Relaxed structures from a DFT study of interstitial H near the interface of nitrided SiO2 on 4H-SiC(11-20)

They can include metastable forms and reference structures, such as a clean host or a free molecule. Learned potentials proposed many of the starting structures, and made any amorphous part.

A periodic cell (C68H5N12O60Si107, charge -1), relaxed in r2SCAN:
252
Lattice="10.6618 0 0 0 10.0772 0 0.2082 1.0451 27.3764" pbc="T T T"
Si 2.657 0.212 0.606
C 2.755 2.165 0.562
Si 0.977 2.915 0.618
Si 8.041 0.436 0.703
Si 9.949 5.407 0.665
Si 6.244 7.839 0.688
C 6.328 9.716 0.695
Si 6.306 2.885 0.803
N 0.886 4.675 0.848
Si 4.618 5.311 0.771
Si 0.95 7.875 0.767
N 7.884 2.182 0.929
N 6.24 4.634 0.915
N 4.663 7.065 0.9
N 10.027 7.162 0.898
N 1.026 9.64 0.858
C 0.069 2.16 2.132
C 8.957 4.697 2.139
C 3.641 9.689 2.136
C 8.983 9.73 2.147
Si 0.095 0.272 2.168
Si 5.399 0.29 2.193
Si 3.605 2.775 2.196
Si 8.941 2.808 2.183
C 3.602 4.674 2.218
Si 1.835 5.303 2.191
Si 7.191 5.315 2.205
C 1.896 7.185 2.217
C 7.228 7.201 2.158
Si 3.673 7.781 2.195
Si 9.002 7.827 2.175
C 5.371 2.174 2.258
Si 2.741 0.246 3.71
Si 8.09 0.275 3.726
C 2.716 2.146 3.728
Si 0.941 2.78 3.717
C 0.955 4.673 3.747
Si 9.842 5.31 3.725
Si 0.979 7.821 3.75
Si 6.319 7.825 3.728
C 0.958 9.715 3.743
C 6.307 9.717 3.728
C 8.085 2.177 3.757
Si 6.292 2.793 3.768
C 6.303 4.687 3.767
Si 4.512 5.301 3.758
C 4.537 7.202 3.764
C 9.852 7.212 3.751
Si 0.079 0.264 5.28
Si 5.413 0.263 5.269
C 0.069 2.159 5.276
C 5.399 2.159 5.295
Si 3.617 2.775 5.273
Si 8.957 2.786 5.291
C 3.621 4.666 5.291
C 8.957 4.676 5.278
Si 1.844 5.298 5.282
Si 7.181 5.308 5.292
C 1.859 7.196 5.289
C 7.193 7.202 5.278
Si 3.638 7.821 5.286
Si 8.968 7.825 5.283
C 3.632 9.71 5.268
C 8.963 9.714 5.277
Si 2.738 0.261 6.813
Si 8.071 0.265 6.816
C 2.732 2.155 6.821
C 8.064 2.159 6.831
Si 0.956 2.779 6.816
Si 6.285 2.783 6.826
C 0.957 4.668 6.824
C 6.289 4.672 6.83
Si 4.511 5.298 6.824
Si 9.845 5.302 6.817
C 4.519 7.195 6.829
C 9.851 7.197 6.823
Si 0.967 7.819 6.82
Si 6.296 7.821 6.812
C 0.963 9.708 6.829
C 6.293 9.709 6.814
C 7.184 7.195 8.349
Si 5.402 10.339 8.349
C 0.065 2.152 8.359
C 5.394 2.156 8.358
Si 3.617 2.778 8.364
Si 8.95 2.777 8.369
C 3.619 4.667 8.362
C 8.952 4.666 8.359
Si 1.843 5.297 8.359
Si 7.177 5.301 8.362
C 1.853 7.192 8.355
Si 3.628 7.818 8.363
Si 8.961 7.817 8.355
C 3.623 9.708 8.36
C 8.958 9.706 8.359
Si 0.072 10.336 8.371
C 2.723 2.151 9.911
C 8.054 2.152 9.911
Si 0.943 2.77 9.904
Si 6.277 2.779 9.894
C 0.949 4.659 9.896
C 6.284 4.668 9.899
Si 4.509 5.297 9.897
Si 9.834 5.291 9.899
C 4.521 7.194 9.903
C 9.85 7.187 9.889
Si 0.967 7.811 9.891
Si 6.298 7.817 9.885
C 0.958 9.701 9.925
C 6.29 9.705 9.882
Si 2.735 10.332 9.909
Si 8.068 10.335 9.9
C 10.713 2.143 11.442
C 5.391 2.162 11.425
C 3.627 4.671 11.432
C 8.932 4.655 11.443
Si 1.841 5.281 11.43
Si 7.159 5.299 11.439
C 1.858 7.189 11.414
C 7.187 7.196 11.416
Si 3.64 7.812 11.447
Si 8.974 7.813 11.425
C 8.95 9.705 11.443
Si 5.409 10.337 11.416
Si 3.601 2.778 11.455
Si 8.928 2.76 11.464
C 3.621 9.709 11.456
Si 10.727 10.322 11.48
C 8.027 2.137 13.041
C 2.674 2.154 13.033
Si 0.897 2.731 13.013
Si 6.256 2.779 12.987
C 0.935 4.636 12.974
C 6.27 4.671 13.016
Si 4.486 5.3 12.997
Si 9.848 5.295 12.956
C 4.56 7.183 13.011
C 9.894 7.183 12.955
Si 1 7.801 12.972
Si 6.326 7.809 12.976
C 6.302 9.705 12.954
Si 2.712 10.346 13.007
Si 8.08 10.31 13.014
C 0.956 9.689 13.085
N 2.016 7.113 14.232
N 10.582 2.014 14.328
N 5.231 2.145 14.265
N 3.493 4.632 14.305
N 7.329 7.147 14.272
Si 1.882 5.379 14.412
Si 8.941 7.828 14.438
N 9.017 9.59 14.352
Si 5.354 10.454 14.383
Si 8.998 2.778 14.54
Si 3.644 2.879 14.468
C 8.998 4.679 14.535
Si 7.24 5.389 14.47
Si 3.591 7.825 14.477
C 3.652 9.691 14.481
Si 10.608 10.337 14.588
H 3.144 10.044 15.389
O 6.333 10.065 15.594
O 0.912 5.164 15.724
O 9.651 7.12 15.741
H 8.414 2.283 15.805
O 6.451 4.942 15.807
Si 9.97 5.505 15.915
O 4.175 7.292 15.89
O 3.11 2.519 15.976
O 0.437 9.903 16.106
O 4.124 4.662 17.098
Si 5.706 5.029 17.226
Si 6.333 9.962 17.185
Si 3.281 3.317 17.402
O 9.474 5.036 17.371
Si 4.572 7.554 17.437
O 5.047 9.089 17.615
O 7.687 9.261 17.641
O 6.34 1.374 17.753
O 5.79 6.54 17.779
Si 0.506 9.944 17.759
O 1.84 3.585 18.044
O 0.415 1.414 18.171
O 6.362 3.952 18.224
O 1.9 9.353 18.324
O 3.332 7.244 18.417
O 4.157 2.485 18.487
O 10.014 9.132 18.563
Si 5.766 2.527 18.702
Si 0.902 2.686 19.026
Si 9.768 5.003 18.97
Si 8.472 9.242 19.055
O 0.32 6.026 19.29
O 10.227 3.51 19.385
Si 2.665 8.371 19.377
O 8.487 5.474 19.837
O 7.861 8.002 19.875
O 8.226 10.586 19.935
O 3.915 9.101 20.085
O 6.229 2.282 20.204
O 1.784 2.29 20.306
O 1.713 7.767 20.531
Si 0.572 6.641 20.787
Si 8.354 6.779 20.82
Si 7.139 1.167 20.956
O 9.826 7.281 21.297
Si 4.527 9.719 21.442
O 6.116 10.055 21.39
O 3.766 1.037 21.622
Si 2.417 1.903 21.733
O 0.938 5.488 21.825
O 7.313 6.54 22.023
O 7.908 1.937 22.14
O 1.29 1.005 22.479
O 9.244 4.36 22.48
O 2.884 3.159 22.63
O 4.258 8.644 22.615
H 0.398 3.303 23.043
Si 8.141 3.321 22.992
O 6.712 4.133 23.028
Si 0.206 4.782 23.15
Si 6.721 5.729 23.321
O 5.216 6.325 23.608
Si 4.927 7.906 23.882
O 10.185 6.005 24.057
O 6.401 8.516 24.077
Si 1.111 10.978 24.08
Si 2.466 3.519 24.162
O 1.578 4.831 24.234
O 10.226 10.808 24.45
O 8.548 2.803 24.504
O 1.97 9.701 24.556
O 7.614 5.924 24.675
O 1.736 2.198 24.813
O 8.932 8.121 24.938
O 7.674 10.458 24.964
Si 8.928 1.375 25.139
O 3.795 3.685 25.08
Si 9.091 6.501 25.068
O 4.04 8.268 25.199
Si 7.523 8.872 25.154
Si 2.879 9.229 25.786
Si 4.113 4 26.605
O 9.463 6.109 26.62
O 7.025 8.416 26.631
O 9.169 1.385 26.745
O 3.439 10.528 26.652
H 0.435 3.639 26.769
O 4.161 5.63 26.846
O 1.908 8.414 26.799
O 5.658 3.482 26.864
H 5.995 11.103 27.179

A periodic cell (C68H5N12O60Si107, charge -1), relaxed in r2SCAN:
252
Lattice="10.6618 0 0 0 10.0772 0 0.2082 1.0451 27.3764" pbc="T T T"
Si 2.626 0.163 0.587
C 2.713 2.129 0.565
Si 0.937 2.879 0.635
Si 8.01 0.402 0.726
Si 9.937 5.384 0.688
Si 6.188 7.814 0.709
C 6.296 9.689 0.704
Si 6.255 2.855 0.78
Si 4.578 5.287 0.779
Si 0.932 7.836 0.771
N 7.84 2.153 0.916
N 0.864 4.641 0.86
N 6.201 4.606 0.904
N 4.615 7.037 0.917
N 10.005 7.136 0.908
N 0.998 9.6 0.854
C 0.031 2.127 2.137
C 8.925 4.668 2.136
C 3.609 9.66 2.128
Si 0.067 0.238 2.169
Si 5.367 0.264 2.198
C 5.337 2.147 2.247
Si 3.571 2.743 2.2
Si 8.901 2.779 2.178
C 3.573 4.641 2.224
Si 1.81 5.273 2.205
Si 7.156 5.286 2.2
C 1.866 7.154 2.228
C 7.197 7.173 2.156
Si 3.636 7.754 2.211
Si 8.972 7.801 2.182
C 8.953 9.702 2.162
Si 2.711 0.221 3.709
Si 8.061 0.25 3.735
C 2.684 2.12 3.73
Si 0.909 2.753 3.723
Si 9.812 5.285 3.73
Si 6.29 7.801 3.733
C 0.93 9.688 3.742
C 6.277 9.693 3.731
C 8.054 2.153 3.754
Si 6.261 2.769 3.763
C 0.926 4.646 3.752
C 6.275 4.663 3.763
Si 4.485 5.276 3.763
C 4.509 7.178 3.77
C 9.822 7.186 3.754
Si 0.949 7.795 3.756
Si 0.053 0.243 5.283
Si 5.386 0.243 5.273
C 0.041 2.137 5.278
C 5.372 2.138 5.291
Si 3.59 2.754 5.276
Si 8.929 2.765 5.291
C 3.595 4.644 5.293
C 8.93 4.655 5.278
Si 1.818 5.276 5.287
Si 7.155 5.287 5.292
C 1.834 7.174 5.291
C 7.167 7.181 5.278
Si 3.612 7.8 5.292
Si 8.942 7.804 5.287
C 3.606 9.689 5.266
C 8.937 9.693 5.28
C 2.708 2.138 6.823
C 8.039 2.142 6.83
Si 0.932 2.762 6.819
Si 6.261 2.766 6.826
C 0.934 4.65 6.826
C 6.266 4.655 6.829
Si 4.488 5.281 6.828
Si 9.822 5.285 6.819
C 4.497 7.178 6.83
C 9.829 7.179 6.823
Si 0.944 7.801 6.823
Si 6.273 7.804 6.815
C 0.94 9.69 6.827
C 6.269 9.693 6.815
Si 2.715 10.321 6.816
Si 8.047 10.325 6.82
C 7.165 7.181 8.348
C 5.373 2.143 8.358
C 10.706 2.139 8.359
Si 3.597 2.765 8.368
Si 8.929 2.764 8.37
C 3.599 4.654 8.363
C 8.931 4.653 8.358
Si 1.823 5.284 8.361
Si 7.157 5.288 8.363
C 1.833 7.179 8.354
Si 3.609 7.805 8.366
Si 8.941 7.804 8.358
C 3.604 9.695 8.36
C 8.938 9.693 8.359
Si 5.381 10.326 8.353
Si 10.714 10.323 8.372
C 2.706 2.143 9.914
C 8.037 2.143 9.909
Si 0.926 2.761 9.904
Si 6.259 2.77 9.895
C 0.932 4.651 9.896
C 6.266 4.659 9.899
Si 4.492 5.288 9.899
Si 9.817 5.282 9.901
C 4.505 7.185 9.901
C 9.834 7.178 9.888
Si 0.951 7.802 9.892
Si 6.282 7.808 9.887
C 0.943 9.691 9.919
C 6.273 9.696 9.883
Si 2.719 10.323 9.912
Si 8.051 10.326 9.902
C 10.7 2.138 11.437
C 5.376 2.157 11.425
C 8.918 4.649 11.442
C 3.612 4.665 11.433
Si 1.827 5.277 11.431
Si 7.144 5.294 11.442
C 1.846 7.184 11.412
C 7.174 7.191 11.413
Si 3.627 7.808 11.448
Si 8.962 7.808 11.427
C 8.938 9.7 11.439
Si 5.395 10.332 11.42
Si 3.586 2.773 11.461
Si 8.914 2.755 11.464
C 3.608 9.705 11.456
Si 10.716 10.317 11.475
C 8.012 2.134 13.037
C 2.664 2.155 13.041
Si 0.887 2.735 13.009
Si 6.244 2.78 12.986
C 0.925 4.637 12.972
C 6.258 4.671 13.018
Si 4.473 5.299 13
Si 9.837 5.293 12.958
C 4.549 7.182 13.005
C 9.886 7.181 12.954
Si 0.993 7.799 12.973
Si 6.315 7.808 12.975
C 6.29 9.702 12.956
Si 2.708 10.348 13.012
Si 8.067 10.307 13.013
C 0.951 9.688 13.069
N 2.012 7.116 14.234
N 10.565 2.021 14.309
N 5.222 2.151 14.263
N 3.482 4.636 14.307
N 7.322 7.152 14.266
N 9.013 9.588 14.341
Si 1.871 5.381 14.417
Si 8.936 7.826 14.441
Si 5.361 10.463 14.397
Si 8.984 2.78 14.535
Si 3.638 2.884 14.483
C 8.986 4.679 14.53
Si 7.232 5.395 14.473
Si 3.59 7.829 14.478
C 3.655 9.697 14.487
Si 10.6 10.346 14.556
H 3.142 10.042 15.396
O 6.389 10.13 15.589
O 0.899 5.158 15.721
O 9.637 7.11 15.743
H 8.404 2.281 15.799
O 6.448 4.978 15.816
Si 9.956 5.493 15.925
O 4.21 7.31 15.876
O 3.132 2.535 16.001
O 0.463 9.93 16.048
O 4.146 4.688 17.112
Si 5.719 5.079 17.246
Si 6.408 10.011 17.185
Si 3.329 3.332 17.43
O 9.454 4.989 17.364
Si 4.594 7.627 17.422
O 5.105 9.151 17.569
O 7.736 9.278 17.669
Si 0.557 10.053 17.69
O 6.434 1.42 17.77
O 5.787 6.592 17.795
O 0.365 1.529 18.054
O 1.905 3.601 18.096
O 6.4 4.011 18.236
O 2.014 9.597 18.201
O 3.328 7.421 18.377
O 4.231 2.501 18.497
O 10.103 9.224 18.513
Si 5.839 2.573 18.709
Si 0.914 2.701 19.011
Si 9.827 5.038 18.959
Si 8.582 9.287 19.054
O 0.37 6.059 19.156
Si 2.685 8.591 19.31
O 10.284 3.552 19.439
O 8.56 5.477 19.871
O 8.081 8.047 19.929
O 8.279 10.626 19.939
O 3.97 9.302 20.017
O 6.311 2.344 20.219
O 1.759 2.152 20.275
H 2.415 5.974 20.281
O 1.613 8.14 20.4
Si 1.063 6.547 20.622
Si 8.645 6.814 20.824
Si 7.202 1.208 20.958
O 10.143 7.128 21.243
Si 4.546 9.783 21.434
O 6.132 10.153 21.43
Si 2.318 1.829 21.741
O 3.718 1.04 21.793
O 1.099 5.534 21.988
O 7.607 6.615 22.078
O 8.013 1.944 22.155
O 1.161 0.956 22.482
O 4.292 8.616 22.529
O 2.627 3.134 22.655
O 9.62 4.104 22.675
O 6.96 4.214 22.963
Si 8.28 3.27 23.057
Si 10.816 5.116 23.185
Si 6.874 5.808 23.273
O 5.333 6.334 23.507
Si 4.945 7.895 23.808
O 10.191 6.332 24.036
O 6.39 8.558 24.054
Si 1.019 10.808 24.071
Si 2.27 3.355 24.212
O 1.087 4.421 24.329
O 1.876 9.53 24.532
O 10.128 10.722 24.452
O 8.537 2.779 24.596
O 7.667 5.978 24.697
O 1.694 1.981 24.853
O 3.564 3.754 25.095
Si 9.083 6.64 25.128
O 4.015 8.212 25.122
O 8.883 8.246 25.076
O 7.557 10.514 25.064
Si 8.888 1.334 25.203
Si 7.428 8.922 25.202
Si 2.847 9.145 25.758
Si 4.026 3.997 26.611
O 9.494 6.114 26.614
O 6.887 8.383 26.627
O 3.388 10.467 26.617
O 9.179 1.325 26.795
O 5.579 3.477 26.833
H 0.394 3.609 26.786
O 1.901 8.348 26.812
O 4.1 5.624 26.852
H 5.969 11.079 27.187

A periodic cell (C68H5N12O60Si107, charge -1), relaxed in r2SCAN:
252
Lattice="10.6618 0 0 0 10.0772 0 0.2082 1.0451 27.3764" pbc="T T T"
Si 2.663 0.197 0.597
C 2.769 2.144 0.563
Si 0.996 2.895 0.612
Si 8.041 0.425 0.708
Si 9.96 5.391 0.662
Si 6.246 7.822 0.683
C 6.331 9.7 0.692
Si 6.312 2.868 0.804
N 0.894 4.659 0.843
Si 4.622 5.284 0.756
Si 0.956 7.857 0.764
N 7.891 2.169 0.935
N 6.249 4.619 0.91
N 4.67 7.042 0.893
N 10.03 7.144 0.893
N 1.03 9.62 0.854
C 0.076 2.145 2.127
C 8.963 4.682 2.131
C 3.645 9.673 2.135
C 8.988 9.715 2.146
Si 0.101 0.256 2.162
Si 5.401 0.276 2.19
Si 3.61 2.756 2.187
Si 8.95 2.793 2.182
C 3.608 4.656 2.211
Si 1.843 5.287 2.186
Si 7.195 5.3 2.2
C 1.902 7.168 2.216
C 7.233 7.187 2.153
Si 3.679 7.766 2.187
Si 9.006 7.812 2.171
C 5.377 2.159 2.259
Si 2.747 0.232 3.705
Si 8.095 0.262 3.723
C 2.722 2.132 3.726
Si 0.948 2.765 3.712
C 0.961 4.659 3.743
Si 4.516 5.287 3.75
Si 9.848 5.298 3.72
C 9.857 7.199 3.747
Si 0.985 7.809 3.746
Si 6.323 7.812 3.723
C 0.963 9.701 3.74
C 6.312 9.704 3.726
C 8.091 2.164 3.756
Si 6.297 2.779 3.765
C 6.308 4.674 3.763
C 4.541 7.188 3.759
Si 0.083 0.253 5.275
Si 5.417 0.251 5.265
C 0.074 2.147 5.272
C 5.404 2.147 5.293
Si 3.622 2.763 5.268
Si 8.962 2.774 5.287
C 3.626 4.654 5.286
C 8.961 4.665 5.273
Si 1.848 5.285 5.276
Si 7.185 5.296 5.287
C 1.863 7.184 5.287
C 7.197 7.191 5.275
Si 3.643 7.809 5.281
Si 8.972 7.813 5.278
C 3.636 9.698 5.266
C 8.967 9.701 5.274
C 2.735 2.145 6.818
C 8.067 2.149 6.828
Si 0.959 2.768 6.811
Si 6.289 2.772 6.821
C 0.961 4.658 6.82
C 6.293 4.662 6.827
Si 4.514 5.288 6.819
Si 9.849 5.292 6.811
C 4.523 7.185 6.827
C 9.855 7.187 6.82
Si 0.97 7.809 6.816
Si 6.3 7.811 6.808
C 0.966 9.698 6.826
C 6.296 9.699 6.811
Si 2.742 10.328 6.809
Si 8.074 10.332 6.811
C 7.186 7.186 8.347
Si 5.404 10.331 8.344
C 0.068 2.144 8.355
C 5.396 2.148 8.355
Si 3.619 2.769 8.359
Si 8.952 2.769 8.363
C 3.622 4.659 8.358
C 8.954 4.658 8.354
Si 1.845 5.288 8.354
Si 7.179 5.292 8.356
C 1.855 7.184 8.353
Si 3.631 7.809 8.36
Si 8.963 7.808 8.351
C 3.626 9.699 8.358
C 8.96 9.697 8.357
Si 0.075 10.327 8.366
C 2.724 2.144 9.908
C 8.055 2.145 9.906
Si 0.945 2.763 9.898
Si 6.278 2.772 9.888
C 0.951 4.653 9.892
C 6.285 4.661 9.894
Si 4.511 5.291 9.892
Si 9.836 5.284 9.893
C 4.522 7.188 9.904
C 9.852 7.18 9.887
Si 0.969 7.804 9.888
Si 6.299 7.81 9.881
C 0.959 9.694 9.923
C 6.291 9.698 9.879
Si 2.736 10.325 9.905
Si 8.069 10.328 9.894
C 10.713 2.137 11.437
C 5.391 2.156 11.421
Si 3.601 2.773 11.45
C 8.933 4.649 11.437
C 3.628 4.666 11.429
Si 1.842 5.277 11.424
Si 7.159 5.293 11.432
C 1.859 7.184 11.413
C 7.186 7.191 11.414
Si 3.64 7.808 11.449
Si 8.974 7.808 11.421
C 8.949 9.7 11.44
Si 5.409 10.332 11.41
Si 8.929 2.755 11.457
C 3.62 9.704 11.454
Si 10.726 10.317 11.476
Si 9.849 5.292 12.947
C 6.3 9.7 12.95
C 8.025 2.132 13.036
C 2.673 2.151 13.029
Si 0.897 2.729 13.006
Si 6.255 2.775 12.98
C 0.936 4.633 12.969
C 6.27 4.666 13.009
Si 4.487 5.297 12.993
C 4.559 7.18 13.02
C 9.894 7.179 12.953
Si 1 7.798 12.97
Si 6.326 7.805 12.974
Si 2.709 10.344 13.002
Si 8.078 10.305 13.009
C 0.954 9.686 13.085
N 2.014 7.11 14.234
N 10.579 2.016 14.321
N 5.229 2.142 14.261
N 3.495 4.631 14.302
N 7.329 7.144 14.271
N 9.014 9.587 14.349
Si 1.883 5.376 14.406
Si 8.941 7.824 14.435
Si 5.347 10.452 14.372
Si 8.995 2.776 14.53
Si 3.642 2.878 14.463
C 8.997 4.676 14.524
Si 7.241 5.385 14.46
Si 3.587 7.826 14.488
C 3.647 9.692 14.477
Si 10.601 10.342 14.584
H 3.142 10.051 15.385
O 6.316 10.053 15.587
O 0.914 5.157 15.718
O 9.651 7.112 15.74
H 8.413 2.282 15.798
O 6.448 4.933 15.793
Si 9.971 5.496 15.9
O 4.143 7.323 15.927
O 3.105 2.527 15.973
O 0.415 9.942 16.117
O 4.125 4.673 17.099
Si 5.71 5.034 17.213
Si 6.345 9.975 17.175
Si 3.284 3.324 17.398
O 9.477 5.009 17.353
Si 4.593 7.568 17.463
O 7.718 9.291 17.603
O 6.36 1.391 17.733
O 5.078 9.098 17.657
O 5.815 6.546 17.759
Si 0.511 9.948 17.764
O 1.853 3.591 18.061
O 6.366 3.964 18.218
O 0.479 1.398 18.255
O 1.894 9.286 18.264
O 4.167 2.483 18.471
O 3.403 7.253 18.506
O 10.02 9.136 18.574
Si 5.773 2.535 18.685
Si 9.773 4.991 18.945
Si 8.471 9.251 19.031
Si 0.949 2.698 19.082
O 0.308 6.041 19.26
O 10.253 3.519 19.401
Si 2.659 8.394 19.387
O 8.487 5.469 19.807
O 7.826 8.001 19.817
O 8.22 10.578 19.932
O 3.811 9.239 20.115
O 6.238 2.286 20.187
O 1.829 2.376 20.379
O 1.697 7.775 20.533
Si 0.538 6.675 20.744
Si 8.316 6.786 20.761
Si 7.108 1.142 20.935
O 9.784 7.294 21.259
O 6.085 10.034 21.344
Si 4.48 9.795 21.472
O 3.818 1.151 21.717
Si 2.467 2.038 21.838
O 0.848 5.503 21.809
O 7.306 6.516 21.981
O 7.844 1.882 22.158
O 9.176 4.239 22.384
O 1.353 1.107 22.561
O 4.242 8.68 22.616
O 2.894 3.31 22.714
Si 8.04 3.251 23.006
O 6.672 4.137 23.003
Si 10.581 4.838 22.988
Si 6.699 5.735 23.291
O 5.215 6.35 23.584
O 0.635 3.621 23.669
Si 4.923 7.931 23.873
O 10.236 6.024 24.044
O 6.407 8.522 24.067
Si 1.165 0.96 24.163
Si 2.296 3.604 24.255
O 8.474 2.804 24.511
O 10.251 10.873 24.459
O 7.659 5.901 24.606
O 1.937 9.67 24.575
H 2.112 5.02 24.708
O 8.936 8.118 24.918
O 1.886 2.128 24.998
O 7.7 10.455 24.959
Si 8.941 1.39 25.147
O 3.821 3.573 25.072
Si 9.103 6.509 25.061
Si 7.528 8.877 25.149
O 4.037 8.256 25.193
Si 2.871 9.211 25.789
Si 4.136 3.949 26.563
O 9.491 6.101 26.594
O 7.037 8.405 26.622
O 3.46 10.473 26.679
O 9.172 1.394 26.751
H 0.447 3.632 26.763
O 4.181 5.59 26.834
O 1.91 8.378 26.801
O 5.686 3.453 26.866
H 5.999 11.092 27.179
